Relaxed structures from a DFT study of the etch step CF3I(g) → CF3 (on 1 O and 2 Sr) + I (on 2 Sr) (CF3I breaking its C-I bond) on bare tetragonal SrTiO3(001), SrO-ended

They can include metastable forms and reference structures, such as a clean host or a free molecule. Learned potentials proposed many of the starting structures, and made any amorphous part.

A slab (CF3IO56Sr24Ti16), relaxed in r2SCAN+rVV10 with the first 40 atoms held:
101
Lattice="11.0046 0 0 0 11.0046 0 0 0 25" pbc="T T F"
O 5.495 0.001 6
O 10.998 0.001 6
O 2.754 2.752 6
O 8.257 2.752 6
O 5.495 5.503 6
O 10.998 5.503 6
O 2.754 8.255 6
O 8.257 8.255 6
Sr 2.751 0.003 6.193
Sr 8.253 0.003 6.193
Sr 5.499 2.754 6.193
Sr 11.001 2.754 6.193
Sr 2.751 5.505 6.193
Sr 8.253 5.505 6.193
Sr 5.499 8.256 6.193
Sr 11.001 8.256 6.193
Ti 5.501 0.002 7.918
Ti 11.003 0.002 7.918
Ti 2.749 2.753 7.918
Ti 8.252 2.753 7.918
Ti 5.501 5.505 7.918
Ti 11.003 5.505 7.918
Ti 2.749 8.256 7.918
Ti 8.252 8.256 7.918
O 4.061 1.313 7.957
O 9.564 1.313 7.957
O 1.31 1.441 7.95
O 6.812 1.441 7.95
O 4.188 4.064 7.957
O 9.69 4.064 7.957
O 1.437 4.192 7.951
O 6.939 4.192 7.951
O 4.061 6.816 7.957
O 9.564 6.816 7.957
O 1.31 6.943 7.95
O 6.812 6.943 7.95
O 4.188 9.567 7.957
O 9.69 9.567 7.957
O 1.437 9.694 7.951
O 6.939 9.694 7.951
O 0.021 0.018 9.918
O 5.499 0.011 9.915
Sr 8.25 -0.001 9.921
O 2.734 2.742 9.942
O 8.245 2.75 9.913
Sr 5.527 2.75 9.922
Sr 10.973 2.753 9.922
O 0.013 5.496 9.916
Sr 2.748 5.531 9.92
O 5.505 5.503 9.913
Sr 8.251 5.506 9.921
O 2.742 8.252 9.913
Sr 5.503 8.255 9.921
O 8.244 8.251 9.909
Sr 11 8.255 9.922
Sr 2.746 10.977 9.923
O 1.449 1.318 11.943
O 6.942 1.309 11.885
O 4.185 1.448 11.896
O 9.695 1.444 11.877
Ti 2.748 2.75 11.852
Ti 8.248 2.749 11.924
O 1.31 4.052 11.907
O 6.808 4.059 11.881
O 4.054 4.194 11.868
O 9.559 4.193 11.872
Ti 5.499 5.501 11.917
Ti 11.001 5.501 11.923
O 1.442 6.81 11.887
O 6.943 6.812 11.88
O 4.191 6.945 11.875
O 9.695 6.946 11.868
Ti 2.748 8.25 11.924
Ti 8.251 8.252 11.91
O 1.309 9.564 11.882
O 6.809 9.563 11.875
O 4.058 9.695 11.87
O 9.559 9.696 11.856
Ti 5.5 11.002 11.922
Ti 10.999 11.001 11.929
Sr 5.499 2.756 13.665
Sr 10.97 2.755 13.671
Sr 2.755 5.499 13.663
Sr 8.253 5.504 13.653
Sr 5.504 8.251 13.651
Sr 10.991 8.252 13.657
Sr 2.758 10.97 13.673
Sr 8.253 10.991 13.656
O 8.263 2.757 13.83
O 5.498 5.505 13.825
O 10.981 5.509 13.827
O 2.759 8.264 13.83
O 8.261 8.26 13.822
O 5.499 10.99 13.826
O 10.965 10.974 13.825
O 2.822 2.821 13.882
I 2.452 2.452 16.226
C 2.039 2.036 18.383
F 2.28 0.749 18.688
F 0.754 2.285 18.693
F 2.8 2.79 19.194
